Relaxed structures from a DFT study of the etch step HCl(g) → Cl (on 1 Zr) + H (on 1 O) (HCl splitting its H-Cl bond, starting over Zr and O) on bare monoclinic ZrO2(-111)

They can include metastable forms and reference structures, such as a clean host or a free molecule. Learned potentials proposed many of the starting structures, and made any amorphous part.

A slab (ClHO72Zr36), relaxed in r2SCAN+rVV10 with the first 36 atoms held:
110
Lattice="11.9703 0 0 -4.9808 11.1149 0 0 0 25" pbc="T T F"
O 8.003 3.232 6
O 2.352 6.937 6
O -3.298 10.642 6
O 10.682 0.442 6.446
O 5.031 4.147 6.446
O -0.619 7.852 6.446
O 4.436 0.532 6.537
O -1.214 4.237 6.537
O 5.106 7.942 6.537
O 8.232 0.659 6.927
Zr 9.528 2.347 6.899
O 2.582 4.364 6.927
Zr 3.877 6.052 6.899
O -3.069 8.069 6.927
Zr -1.773 9.757 6.899
O 1.8 2.027 7.142
O 8.12 5.732 7.142
O 2.47 9.437 7.142
Zr 3.832 2.599 7.155
Zr -1.819 6.304 7.155
Zr 4.501 10.009 7.155
Zr 6.307 0.128 7.431
Zr 0.589 0.353 7.428
Zr 0.657 3.833 7.431
Zr 6.909 4.058 7.428
Zr 6.976 7.538 7.431
Zr 1.258 7.763 7.428
O 5.876 2.143 7.948
O 0.226 5.848 7.948
O 6.546 9.553 7.948
O -0.562 2.257 8.149
O 5.758 5.962 8.149
O 0.108 9.667 8.149
O 8.593 3.098 8.498
O 2.943 6.803 8.498
O -2.708 10.508 8.498
O 3.77 2.971 9.144
O -1.876 6.654 9.14
O 4.452 10.374 9.136
O 6.689 0.218 9.511
O 1.053 3.92 9.517
O 7.365 7.62 9.511
O 0.248 0.307 9.744
O 6.567 4.018 9.734
O 0.905 7.706 9.739
Zr 6.213 9.479 10.049
Zr 5.516 2.089 10.08
Zr -0.099 5.763 10.052
O 4.243 0.469 10.196
O -1.398 4.176 10.193
O 4.916 7.889 10.19
Zr -0.262 2.3 10.292
Zr 6.03 6 10.29
Zr 0.395 9.709 10.28
Zr 8.625 3.589 10.493
Zr 2.957 7.318 10.5
Zr -2.683 11.019 10.523
O 9.753 1.721 10.603
O 4.092 5.448 10.618
O -1.565 9.128 10.595
Zr 8.446 0.128 10.745
Zr -2.841 7.548 10.747
Zr 2.839 3.815 10.814
O 2.442 9.313 11.044
O 1.784 1.895 11.096
O 8.1 5.587 11.076
O 7.316 1.982 11.278
O 1.651 5.675 11.314
O -4.01 9.379 11.298
O 4.553 2.94 11.684
O -1.094 6.637 11.675
O 5.231 10.338 11.676
O -0.238 2.829 12.311
O 6.095 6.56 12.318
O 0.4 10.204 12.298
O 8.928 3.658 12.641
O 3.244 7.395 12.625
O -2.409 11.027 12.65
O 8.105 0.058 12.843
O 2.494 3.767 12.948
O -3.201 7.445 12.857
Zr 7.821 5.48 13.249
Zr 1.445 1.832 13.381
Zr 7.664 2.07 13.355
Zr 2.012 5.793 13.384
Zr 2.073 9.28 13.359
Zr -3.631 9.459 13.381
O 6.549 3.902 13.483
O 0.211 0.154 13.641
O 0.875 7.591 13.63
Zr -1.151 7.01 13.658
Zr 5.178 10.724 13.65
O 5.756 1.523 13.8
Zr 5.025 7.303 13.829
Zr 4.515 3.3 13.852
Zr -1.172 3.543 13.921
O 0.099 5.254 13.938
O 6.435 8.907 13.941
Zr -0.535 10.972 13.903
O 9.557 1.657 14.24
O -2.373 5.448 14.348
O 3.879 5.534 14.259
O -1.757 9.052 14.265
O 3.969 9.167 14.331
O 3.295 1.68 14.356
O 0.331 2.637 14.809
O 0.998 10.084 14.794
O 6.595 6.265 14.889
H 6.285 5.534 15.461
Cl 5.245 3.573 16.229

A slab (ClHO72Zr36), relaxed in r2SCAN+rVV10 with the first 36 atoms held:
110
Lattice="11.9703 0 0 -4.9808 11.1149 0 0 0 25" pbc="T T F"
O 8.003 3.232 6
O 2.352 6.937 6
O -3.298 10.642 6
O 10.682 0.442 6.446
O 5.031 4.147 6.446
O -0.619 7.852 6.446
O 4.436 0.532 6.537
O -1.214 4.237 6.537
O 5.106 7.942 6.537
O 8.232 0.659 6.927
Zr 9.528 2.347 6.899
O 2.582 4.364 6.927
Zr 3.877 6.052 6.899
O -3.069 8.069 6.927
Zr -1.773 9.757 6.899
O 1.8 2.027 7.142
O 8.12 5.732 7.142
O 2.47 9.437 7.142
Zr 3.832 2.599 7.155
Zr -1.819 6.304 7.155
Zr 4.501 10.009 7.155
Zr 6.307 0.128 7.431
Zr 0.589 0.353 7.428
Zr 0.657 3.833 7.431
Zr 6.909 4.058 7.428
Zr 6.976 7.538 7.431
Zr 1.258 7.763 7.428
O 5.876 2.143 7.948
O 0.226 5.848 7.948
O 6.546 9.553 7.948
O -0.562 2.257 8.149
O 5.758 5.962 8.149
O 0.108 9.667 8.149
O 8.593 3.098 8.498
O 2.943 6.803 8.498
O -2.708 10.508 8.498
O 3.768 2.929 9.138
O -1.879 6.655 9.137
O 4.445 10.358 9.138
O 6.688 0.212 9.521
O 1.042 3.918 9.509
O 7.363 7.625 9.514
O 0.242 0.299 9.737
O 6.56 4.004 9.73
O 0.912 7.723 9.742
Zr 5.545 2.07 10.049
Zr -0.11 5.778 10.046
Zr 6.213 9.477 10.051
O -1.397 4.178 10.209
O 4.927 7.879 10.21
O 4.26 0.467 10.268
Zr -0.273 2.289 10.287
Zr 6.044 5.99 10.288
Zr 0.381 9.713 10.354
Zr 8.619 3.606 10.517
Zr 2.968 7.299 10.489
Zr -2.684 11.008 10.525
O 9.743 1.719 10.592
O 4.081 5.427 10.573
O -1.574 9.133 10.594
Zr 8.458 0.137 10.748
Zr 2.796 3.834 10.75
Zr -2.854 7.532 10.758
O 1.78 1.88 11.074
O 8.098 5.584 11.061
O 2.463 9.294 11.068
O 7.299 1.978 11.296
O 1.646 5.696 11.286
O -3.999 9.395 11.309
O 4.581 2.984 11.649
O -1.078 6.666 11.657
O 5.235 10.349 11.665
O -0.267 2.79 12.305
O 6.046 6.454 12.316
O 0.414 10.097 12.411
O 3.245 7.353 12.634
O 8.892 3.624 12.659
O -2.382 11.047 12.71
O 8.113 0.029 12.841
O 2.451 3.775 12.827
O -3.228 7.424 12.837
Zr 2.167 9.168 13.26
Zr 1.407 1.843 13.37
Zr 7.671 2.037 13.381
Zr 7.757 5.521 13.378
Zr 2.027 5.764 13.375
Zr -3.608 9.444 13.388
O 0.216 0.151 13.632
Zr 4.512 3.324 13.628
Zr -1.141 6.996 13.641
Zr 5.184 10.701 13.649
O 6.552 3.841 13.702
O 5.732 1.494 13.846
O 0.111 5.216 13.848
O 0.929 7.567 13.752
Zr -1.2 3.548 13.906
Zr 5.148 7.238 13.92
O 6.434 8.929 13.888
Zr -0.632 11.033 14.041
O -1.711 8.965 14.156
O 9.542 1.636 14.266
O 3.294 1.831 14.272
O 3.9 5.376 14.261
O 3.982 9.135 14.345
O -2.34 5.444 14.354
O 0.316 2.657 14.801
O 6.666 6.357 14.809
O 1.193 10.118 14.865
H 1.133 9.875 15.793
Cl -1.243 10.914 16.432
